Relaxed crystal structures

CaZn3O4 (Pm-3m), relaxed in r2SCAN:
{"group": "Pm-3m", "cell": {"a": 4.415}, "sites": [["Ca", "1a", 0, 0, 0], ["Zn", "3c", 0, 0.5, 0.5], ["O", "1b", 0.5, 0.5, 0.5], ["O", "3d", 0.5, 0, 0]]}
